Relaxed crystal structures

Ba5CuC2O2 (Immm), relaxed in r2SCAN:
{"group": "Immm", "cell": {"a": 4.852, "b": 5.748, "c": 22.574}, "sites": [["Ba", "2a", 0, 0, 0], ["Ba", "4j", 0.5, 0, 0.1607], ["Ba", "4j", 0.5, 0, 0.3768], ["Cu", "2c", 0.5, 0.5, 0], ["C", "4f", 0.1324, 0.5, 0], ["O", "4i", 0, 0, 0.12]]}

Ba5CuC2O2 (Cmcm), relaxed in r2SCAN:
{"group": "Cmcm", "cell": {"a": 4.002, "b": 14.376, "c": 21.256}, "sites": [["Ba", "4c", 0, 0.1135, 0.25], ["Ba", "8f", 0, 0.3527, 0.5387], ["Ba", "8f", 0, 0.1433, 0.6333], ["O", "8f", 0, 0.2718, 0.0689], ["Cu", "4c", 0, 0.4406, 0.25], ["C", "8f", 0, -0.021, 0.0259]]}

Ba5CuC2O2 (C2/m), relaxed in r2SCAN:
{"group": "I2/m", "cell": {"a": 5.043, "b": 4.208, "c": 150.336, "beta": 89.57}, "sites": [["Cu", "4i", 0.2025, 0, 0.005], ["Ba", "4i", 0.2199, 0, 0.5108], ["Ba", "4i", 0.2148, 0, 0.0293], ["Cu", "4i", 0.2129, 0, 0.5364], ["Cu", "4i", 0.7181, 0, 0.5438], ["Ba", "4i", 0.7153, 0, 0.0516], ["Ba", "4i", 0.7124, 0, 0.5656], ["O", "4i", 0.2114, 0, 0.5695], ["Ba", "4i", 0.7092, 0, 0.08], ["Ba", "4i", 0.7039, 0, 0.6039], ["O", "4i", 0.2016, 0, 0.1142], ["Ba", "4i", 0.7006, 0, 0.1189], ["Ba", "4i", 0.6975, 0, 0.6327], ["O", "4i", 0.1983, 0, 0.6288], ["O", "4i", 0.1952, 0, 0.1426], ["Ba", "4i", 0.6943, 0, 0.1465], ["Ba", "4i", 0.691, 0, 0.6607], ["O", "4i", 0.1922, 0, 0.6564], ["O", "4i", 0.1857, 0, 0.1712], ["Ba", "4i", 0.6858, 0, 0.1744], ["Ba", "4i", 0.6647, 0, 0.6888], ["C", "4i", 0.7545, 0, 0.1923], ["C", "4i", 0.9253, 0, 0.1991], ["C", "4i", 0.1014, 0, 0.2055], ["Ba", "4i", 0.0892, 0, 0.7069], ["Ba", "4i", 0.0936, 0, 0.2242], ["C", "4i", 0.1364, 0, 0.7257], ["C", "4i", 0.2945, 0, 0.7327], ["C", "4i", 0.4522, 0, 0.7398], ["Ba", "4i", 0.5087, 0, 0.2417]]}

Ba5CuC2O2 (C2/m), relaxed in r2SCAN:
{"group": "C2/m", "cell": {"a": 178.665, "b": 4.203, "c": 4.395, "beta": 91.31}, "sites": [["Ba", "4i", 0.0109, 0, 0.2601], ["Ba", "4i", 0.0747, 0, 0.8175], ["Ba", "4i", 0.1102, 0, 0.9345], ["Ba", "4i", 0.1385, 0, 0.9577], ["Ba", "4i", 0.167, 0, 0.984], ["Ba", "4i", 0.1957, 0, 0.9543], ["Ba", "4i", 0.2121, 0, 0.5976], ["Ba", "4i", 0.2571, 0, 0.2528], ["Ba", "4i", 0.2735, 0, 0.8972], ["Ba", "4i", 0.3187, 0, 0.5086], ["Ba", "4i", 0.3473, 0, 0.5294], ["Ba", "4i", 0.3759, 0, 0.5574], ["Ba", "4i", 0.4051, 0, 0.6494], ["Ba", "4i", 0.446, 0, 0.7001], ["Ba", "4i", 0.4679, 0, 0.2201], ["Cu", "4i", 0.0402, 0, 0.2873], ["Cu", "4i", 0.0458, 0, 0.7925], ["Cu", "4i", 0.4972, 0, 0.2474], ["C", "4i", 0.2282, 0, 0.5757], ["C", "4i", 0.2346, 0, 0.4259], ["C", "4i", 0.241, 0, 0.2755], ["C", "4i", 0.2896, 0, 0.8756], ["C", "4i", 0.296, 0, 0.7275], ["C", "4i", 0.3025, 0, 0.5797], ["O", "4i", 0.1242, 0, 0.794], ["O", "4i", 0.1527, 0, 0.8189], ["O", "4i", 0.1812, 0, 0.8496], ["O", "4i", 0.333, 0, 0.6648], ["O", "4i", 0.3616, 0, 0.6933], ["O", "4i", 0.3903, 0, 0.7274]]}

Ba5CuC2O2 (P2/m), relaxed in r2SCAN:
{"group": "P2/m", "cell": {"a": 6.616, "b": 4.215, "c": 9.346, "beta": 100.66}, "sites": [["Cu", "1a", 0, 0, 0], ["C", "2m", 0.2551, 0, 0.1217], ["Ba", "1e", 0.5, 0.5, 0], ["Ba", "2m", 0.3552, 0, 0.6379], ["Ba", "2n", 0.1237, 0.5, 0.2877], ["O", "1c", 0, 0, 0.5], ["O", "1h", 0.5, 0.5, 0.5]]}

Ba2C (Fm-3m), relaxed in r2SCAN:
{"group": "Fm-3m", "cell": {"a": 7.015}, "sites": [["C", "4a", 0, 0, 0], ["Ba", "8c", 0.25, 0.25, 0.25]]}

Ba5CuC2O2 (C2/m), relaxed in r2SCAN:
{"group": "C2/m", "cell": {"a": 8.616, "b": 4.489, "c": 92.572, "beta": 94.3}, "sites": [["Cu", "4i", 0.318, 0, 0.0001], ["Ba", "4i", 0.018, 0, 0.0212], ["Ba", "4i", 0.3485, 0, 0.0652], ["Cu", "4i", 0.0494, 0, 0.0865], ["Cu", "4i", 0.6843, 0, 0.0866], ["Ba", "4i", 0.3851, 0, 0.1076], ["Ba", "4i", 0.7095, 0, 0.1483], ["Ba", "4i", 0.0301, 0, 0.1869], ["O", "4i", 0.0685, 0, 0.2148], ["Ba", "4i", 0.7426, 0, 0.2159], ["Ba", "4i", 0.0821, 0, 0.2445], ["O", "4i", 0.754, 0, 0.2437], ["O", "4i", 0.119, 0, 0.2733], ["Ba", "4i", 0.79, 0, 0.2737], ["Ba", "4i", 0.1299, 0, 0.3029], ["O", "4i", 0.8003, 0, 0.3026], ["O", "4i", 0.1665, 0, 0.3321], ["Ba", "4i", 0.8376, 0, 0.3321], ["Ba", "4i", 0.1775, 0, 0.3612], ["O", "4i", 0.849, 0, 0.3611], ["Ba", "4i", 0.8882, 0, 0.3904], ["C", "4i", 0.2045, 0, 0.3935], ["C", "4i", 0.2715, 0, 0.4069], ["C", "4i", 0.3392, 0, 0.4203], ["Ba", "4i", 0.655, 0, 0.4234], ["Ba", "4i", 0.3721, 0, 0.4524], ["C", "4i", 0.6875, 0, 0.4557], ["C", "4i", 0.7566, 0, 0.469], ["C", "4i", 0.8259, 0, 0.4822], ["Ba", "4i", 0.1415, 0, 0.4855]]}

Ba5CuC2O2 (Cm), relaxed in r2SCAN:
{"group": "Im", "cell": {"a": 4.372, "b": 4.184, "c": 179.247, "beta": 89.94}, "sites": [["Ba", "2a", 0.83, 0, 0.0153], ["O", "2a", 0.6758, 0, 0.5152], ["Ba", "2a", 0.8297, 0, 0.5293], ["O", "2a", 0.6902, 0, 0.0293], ["Ba", "2a", 0.8296, 0, 0.0437], ["O", "2a", 0.6843, 0, 0.5436], ["Ba", "2a", 0.8293, 0, 0.558], ["O", "2a", 0.6844, 0, 0.0579], ["Ba", "2a", 0.8289, 0, 0.0723], ["O", "2a", 0.684, 0, 0.5722], ["Ba", "2a", 0.8285, 0, 0.5866], ["O", "2a", 0.6835, 0, 0.0865], ["Ba", "2a", 0.828, 0, 0.1009], ["O", "2a", 0.683, 0, 0.6008], ["Ba", "2a", 0.8275, 0, 0.6152], ["O", "2a", 0.6825, 0, 0.1151], ["Ba", "2a", 0.827, 0, 0.1295], ["O", "2a", 0.682, 0, 0.6294], ["Ba", "2a", 0.8264, 0, 0.6438], ["O", "2a", 0.6812, 0, 0.1437], ["Ba", "2a", 0.8257, 0, 0.1581], ["O", "2a", 0.6835, 0, 0.6581], ["Ba", "2a", 0.8192, 0, 0.6724], ["O", "2a", 0.6837, 0, 0.1723], ["Ba", "2a", 0.7703, 0, 0.1868], ["C", "2a", 0.7374, 0, 0.6886], ["C", "2a", 0.5827, 0, 0.6951], ["C", "2a", 0.4285, 0, 0.7015], ["Ba", "2a", 0.4022, 0, 0.2032], ["Ba", "2a", 0.3921, 0, 0.7175], ["C", "2a", 0.3653, 0, 0.2193], ["C", "2a", 0.2084, 0, 0.2257], ["C", "2a", 0.0519, 0, 0.2321], ["Ba", "2a", 0.0249, 0, 0.7339], ["Ba", "2a", 0.0136, 0, 0.2482], ["C", "2a", 0.9881, 0, 0.7501], ["C", "2a", 0.8299, 0, 0.7564], ["C", "2a", 0.6728, 0, 0.7628], ["Ba", "2a", 0.6464, 0, 0.2646], ["Ba", "2a", 0.6365, 0, 0.7786], ["C", "2a", 0.6026, 0, 0.281], ["C", "2a", 0.4395, 0, 0.2873], ["C", "2a", 0.288, 0, 0.2938], ["Ba", "2a", 0.2676, 0, 0.7948], ["Ba", "2a", 0.2568, 0, 0.3105], ["Cu", "2a", 0.2542, 0, 0.8179], ["Cu", "2a", 0.7534, 0, 0.8241], ["Ba", "2a", 0.7516, 0, 0.3322], ["Ba", "2a", 0.7511, 0, 0.8538], ["Cu", "2a", 0.7508, 0, 0.3619], ["Cu", "2a", 0.2506, 0, 0.3675], ["Ba", "2a", 0.2503, 0, 0.8757], ["Ba", "2a", 0.2494, 0, 0.3964], ["Ba", "2a", 0.2484, 0, 0.9163], ["Ba", "2a", 0.2474, 0, 0.4368], ["Ba", "2a", 0.2466, 0, 0.957], ["Ba", "2a", 0.2451, 0, 0.4779], ["Cu", "2a", 0.249, 0, 0.9861], ["Cu", "2a", 0.7501, 0, 0.9924], ["Ba", "2a", 0.7571, 0, 0.4997]]}

Ba5CuC2O2 (Pm), relaxed in r2SCAN:
{"group": "Pm", "cell": {"a": 7.742, "b": 4.487, "c": 49.947, "beta": 94.76}, "sites": [["C", "1a", 0, 0, 0], ["C", "1a", -0.0045, 0, 0.0267], ["C", "1a", 1.0003, 0, 0.9734], ["Ba", "1b", 0.2428, 0.5, -0.0031], ["Ba", "1b", 0.7609, 0.5, 0.0073], ["C", "1b", 0.5514, 0.5, 0.0693], ["C", "1b", 0.6059, 0.5, 0.0953], ["C", "1b", 0.4957, 0.5, 0.0434], ["Ba", "1a", 0.3067, 0, 0.0644], ["Ba", "1a", 0.8016, 0, 0.0745], ["C", "1a", 0.0846, 0, 0.1373], ["C", "1a", 0.05, 0, 0.163], ["C", "1a", 0.1174, 0, 0.1116], ["Ba", "1b", 0.3321, 0.5, 0.1326], ["Ba", "1b", 0.842, 0.5, 0.1424], ["C", "1b", 0.6022, 0.5, 0.2098], ["C", "1b", 0.6479, 0.5, 0.2362], ["C", "1b", 0.5662, 0.5, 0.1832], ["Ba", "1a", 0.3436, 0, 0.1996], ["Ba", "1a", 0.8348, 0, 0.2074], ["Ba", "1a", 0.5086, 0, 0.2709], ["Ba", "1b", -0.0385, 0.5, 0.275], ["Ba", "1a", 0.8749, 0, 0.3545], ["Ba", "1b", 0.3823, 0.5, 0.3548], ["Cu", "1a", 0.2335, 0, 0.3959], ["Cu", "1b", 0.733, 0.5, 0.3966], ["Cu", "1a", 0.5652, 0, 0.3968], ["Cu", "1b", 0.0655, 0.5, 0.3955], ["Ba", "1a", 0.9215, 0, 0.4369], ["Ba", "1b", 0.4182, 0.5, 0.4371], ["O", "1a", -0.0486, 0, 0.4941], ["O", "1b", 0.4506, 0.5, 0.4942], ["Ba", "1a", 0.2851, 0, 0.4949], ["Ba", "1b", 0.785, 0.5, 0.4946], ["O", "1a", 0.3137, 0, 0.5483], ["O", "1b", 0.8129, 0.5, 0.5478], ["Ba", "1a", -0.0195, 0, 0.5503], ["Ba", "1b", 0.4808, 0.5, 0.5503], ["O", "1a", 0.0124, 0, 0.6063], ["O", "1b", 0.5097, 0.5, 0.6067], ["Ba", "1a", 0.3458, 0, 0.6073], ["Ba", "1b", 0.8446, 0.5, 0.6069], ["O", "1a", 0.3753, 0, 0.6629], ["O", "1b", 0.873, 0.5, 0.6604], ["Ba", "1a", 0.0422, 0, 0.6634], ["Ba", "1b", 0.5408, 0.5, 0.6642], ["O", "1a", 0.0756, 0, 0.7196], ["O", "1b", 0.5681, 0.5, 0.7212], ["Ba", "1a", 0.4041, 0, 0.722], ["Ba", "1b", 0.9071, 0.5, 0.7187], ["O", "1a", 0.4386, 0, 0.7799], ["O", "1b", 0.9321, 0.5, 0.7692], ["Ba", "1a", 0.0894, 0, 0.7773], ["Ba", "1b", 0.6142, 0.5, 0.7766], ["Ba", "1a", 0.4586, 0, 0.834], ["Ba", "1b", 0.9665, 0.5, 0.857], ["Cu", "1a", 0.7231, 0, 0.8865], ["Cu", "1b", 0.6012, 0.5, 0.8821], ["Ba", "1a", 0.3737, 0, 0.9194], ["Ba", "1b", 0.8788, 0.5, 0.9367]]}

Ba5CuC2O2 (Pm), relaxed in r2SCAN:
{"group": "Pm", "cell": {"a": 7.549, "b": 4.393, "c": 52.638, "beta": 89.4}, "sites": [["C", "1a", 0, 0, 0], ["C", "1a", 0.9835, 0, 0.0253], ["C", "1a", 0.0226, 0, 0.9749], ["Ba", "1b", 0.2453, 0.5, 1], ["Ba", "1b", 0.7543, 0.5, 0.011], ["C", "1b", 0.5107, 0.5, 0.0689], ["C", "1b", 0.5523, 0.5, 0.0933], ["C", "1b", 0.4674, 0.5, 0.0445], ["Ba", "1a", 0.2615, 0, 0.0645], ["Ba", "1a", 0.762, 0, 0.0741], ["C", "1a", 1.0079, 0, 0.1345], ["C", "1a", 0.97, 0, 0.1591], ["C", "1a", 0.046, 0, 0.1097], ["Ba", "1b", 0.2565, 0.5, 0.13], ["Ba", "1b", 0.7612, 0.5, 0.1396], ["C", "1b", 0.5012, 0.5, 0.2001], ["C", "1b", 0.5336, 0.5, 0.2247], ["C", "1b", 0.4673, 0.5, 0.1752], ["Ba", "1a", 0.2558, 0, 0.1947], ["Ba", "1a", 0.7413, 0, 0.2047], ["Ba", "1a", 0.4066, 0, 0.2687], ["Ba", "1b", 0.8995, 0.5, 0.272], ["O", "1a", 0.7343, 0, 0.2829], ["O", "1b", 0.2301, 0.5, 0.2841], ["O", "1a", 0.3989, 0, 0.3432], ["O", "1b", 0.8953, 0.5, 0.342], ["Ba", "1a", 0.7302, 0, 0.3316], ["Ba", "1b", 0.2338, 0.5, 0.3316], ["Ba", "1a", 0.3922, 0, 0.3912], ["Ba", "1b", 0.8931, 0.5, 0.3906], ["O", "1a", 0.7273, 0, 0.4019], ["O", "1b", 0.2247, 0.5, 0.4024], ["O", "1a", 0.3888, 0, 0.4616], ["O", "1b", 0.8878, 0.5, 0.4617], ["Ba", "1a", 0.7238, 0, 0.4503], ["Ba", "1b", 0.2229, 0.5, 0.4506], ["Ba", "1a", 0.3842, 0, 0.5099], ["Ba", "1b", 0.8838, 0.5, 0.51], ["O", "1a", 0.7173, 0, 0.5212], ["O", "1b", 0.2175, 0.5, 0.5212], ["O", "1a", 0.3796, 0, 0.5816], ["O", "1b", 0.8795, 0.5, 0.5815], ["Ba", "1a", 0.7146, 0, 0.5695], ["Ba", "1b", 0.2146, 0.5, 0.5695], ["Ba", "1a", 0.3755, 0, 0.6302], ["Ba", "1b", 0.8746, 0.5, 0.6301], ["Cu", "1a", 0.7053, 0, 0.6708], ["Cu", "1b", 0.2047, 0.5, 0.6705], ["Cu", "1a", 1.0386, 0, 0.6707], ["Cu", "1b", 0.5395, 0.5, 0.6711], ["Ba", "1a", 0.3666, 0, 0.7112], ["Ba", "1b", 0.8713, 0.5, 0.7117], ["Ba", "1a", 1.0209, 0, 0.7893], ["Ba", "1b", 0.528, 0.5, 0.7824], ["Ba", "1a", 0.4383, 0, 0.8521], ["Ba", "1b", -0.0746, 0.5, 0.8648], ["Cu", "1a", 0.6889, 0, 0.8998], ["Cu", "1b", 0.5522, 0.5, 0.8965], ["Ba", "1a", 0.2938, 0, 0.93], ["Ba", "1b", 0.8275, 0.5, 0.9437]]}

Ba5CuC2O2 (C2/m), relaxed in r2SCAN:
{"group": "C2/m", "cell": {"a": 13.56, "b": 8.157, "c": 29.645, "beta": 91.09}, "sites": [["Ba", "4i", 0.0027, 0, 0.0679], ["Ba", "4i", 0.0048, 0, 0.2109], ["Ba", "4i", 0.1688, 0, 0.4464], ["Ba", "4i", 0.1716, 0, 0.3158], ["Ba", "4i", 0.3287, 0, 0.6845], ["Ba", "4i", 0.3296, 0, 0.9319], ["Ba", "4i", 0.3311, 0, 0.5534], ["Ba", "4i", 0.3352, 0, 0.0681], ["Ba", "4i", 0.4951, 0, 0.7903], ["Ba", "8j", 0.0781, 0.2506, 0.6838], ["Ba", "8j", 0.0838, 0.25, 0.5517], ["Ba", "8j", 0.2445, 0.2503, 0.7886], ["Cu", "4g", 0, 0.331, 0], ["Cu", "8j", 0.1664, 0.1692, 0], ["C", "8j", 0.0725, 0.2504, 0.3831], ["C", "8j", 0.1695, 0.2505, 0.3798], ["C", "8j", 0.2335, 0.2497, 0.6249], ["O", "2c", 0, 0, 0.5], ["O", "2d", 0, 0.5, 0.5], ["O", "4f", 0.25, 0.25, 0.5], ["O", "4i", 0.1557, 0, 0.7408], ["O", "4i", 0.3447, 0, 0.2607], ["O", "8j", 0.0888, 0.2488, 0.2516]]}

Ba5CuC2O2 (Pm), relaxed in r2SCAN+rVV10:
{"group": "Pm", "cell": {"a": 7.53, "b": 4.368, "c": 52.254, "beta": 89.99}, "sites": [["C", "1a", 0, 0, 0], ["C", "1a", 0.9848, 0, 0.0255], ["C", "1a", 0.0222, 0, 0.9748], ["Ba", "1b", 0.2451, 0.5, 0.0006], ["Ba", "1b", 0.7529, 0.5, 0.0108], ["C", "1b", 0.5156, 0.5, 0.0694], ["C", "1b", 0.559, 0.5, 0.094], ["C", "1b", 0.4707, 0.5, 0.0448], ["Ba", "1a", 0.2654, 0, 0.065], ["Ba", "1a", 0.7679, 0, 0.0743], ["C", "1a", 0.0178, 0, 0.1351], ["C", "1a", 0.9822, 0, 0.16], ["C", "1a", 0.0534, 0, 0.1102], ["Ba", "1b", 0.2664, 0.5, 0.1307], ["Ba", "1b", 0.7713, 0.5, 0.1402], ["C", "1b", 0.5161, 0.5, 0.2011], ["C", "1b", 0.5503, 0.5, 0.2258], ["C", "1b", 0.4805, 0.5, 0.176], ["Ba", "1a", 0.2694, 0, 0.1957], ["Ba", "1a", 0.757, 0, 0.2055], ["Ba", "1a", 0.4215, 0, 0.2689], ["Ba", "1b", 0.9139, 0.5, 0.2718], ["O", "1a", 0.7506, 0, 0.2828], ["O", "1b", 0.2455, 0.5, 0.284], ["O", "1a", 0.419, 0, 0.3429], ["O", "1b", 0.9152, 0.5, 0.3419], ["Ba", "1a", 0.7495, 0, 0.3316], ["Ba", "1b", 0.2524, 0.5, 0.3316], ["Ba", "1a", 0.4161, 0, 0.3911], ["Ba", "1b", 0.9168, 0.5, 0.3906], ["O", "1a", 0.7514, 0, 0.4018], ["O", "1b", 0.2492, 0.5, 0.4022], ["O", "1a", 0.4175, 0, 0.4615], ["O", "1b", 0.9163, 0.5, 0.4616], ["Ba", "1a", 0.7512, 0, 0.4503], ["Ba", "1b", 0.2505, 0.5, 0.4505], ["Ba", "1a", 0.4166, 0, 0.5098], ["Ba", "1b", 0.916, 0.5, 0.5099], ["O", "1a", 0.7502, 0, 0.5211], ["O", "1b", 0.2502, 0.5, 0.521], ["O", "1a", 0.4165, 0, 0.582], ["O", "1b", 0.9169, 0.5, 0.582], ["Ba", "1a", 0.7507, 0, 0.5697], ["Ba", "1b", 0.2506, 0.5, 0.5696], ["Ba", "1a", 0.4163, 0, 0.6291], ["Ba", "1b", 0.9165, 0.5, 0.6292], ["Ba", "1a", 0.754, 0, 0.7018], ["Ba", "1b", 0.2555, 0.5, 0.7017], ["Cu", "1a", 0.0879, 0, 0.7417], ["Cu", "1b", 0.5877, 0.5, 0.7421], ["Cu", "1a", 0.4218, 0, 0.7421], ["Cu", "1b", 0.9212, 0.5, 0.7416], ["Ba", "1a", 0.7575, 0, 0.7829], ["Ba", "1b", 0.2518, 0.5, 0.7821], ["Ba", "1a", 0.4016, 0, 0.8546], ["Ba", "1b", 0.8963, 0.5, 0.8635], ["Cu", "1a", 0.6793, 0, 0.8996], ["Cu", "1b", 0.5376, 0.5, 0.897], ["Ba", "1a", 0.2943, 0, 0.9318], ["Ba", "1b", 0.8295, 0.5, 0.9432]]}

Ba5CuC2O2 (P2/m), relaxed in r2SCAN:
{"group": "P2/m", "cell": {"a": 7.92, "b": 4.302, "c": 38.102, "beta": 89.48}, "sites": [["Ba", "2m", -0.0037, 0, 0.0552], ["Ba", "2m", 0.0746, 0, 0.6435], ["Ba", "2m", 0.1036, 0, 0.2531], ["Ba", "2m", 0.3476, 0, 0.549], ["Ba", "2m", 0.2899, 0, 0.1585], ["Ba", "2m", 0.4205, 0, 0.7422], ["Ba", "2n", 0.1492, 0.5, 0.8242], ["Ba", "2n", 0.0946, 0.5, 0.4329], ["Ba", "2n", 0.3731, 0.5, 0.3376], ["Ba", "2n", 0.5047, 0.5, 0.9458], ["Cu", "2m", 0.3324, 0, -0.0001], ["Cu", "2n", 0.1635, 0.5, 0.9999], ["C", "2n", 0.1488, 0.5, 0.7353], ["C", "2n", 0.2094, 0.5, 0.7046], ["C", "2n", 0.3431, 0.5, 0.2198], ["C", "2n", 0.5163, 0.5, 0.7961], ["O", "2m", 0.0117, 0, 0.188], ["O", "2m", 0.079, 0, 0.5761], ["O", "2m", 0.3466, 0, 0.2988], ["O", "2n", 0.0969, 0.5, 0.3669]]}
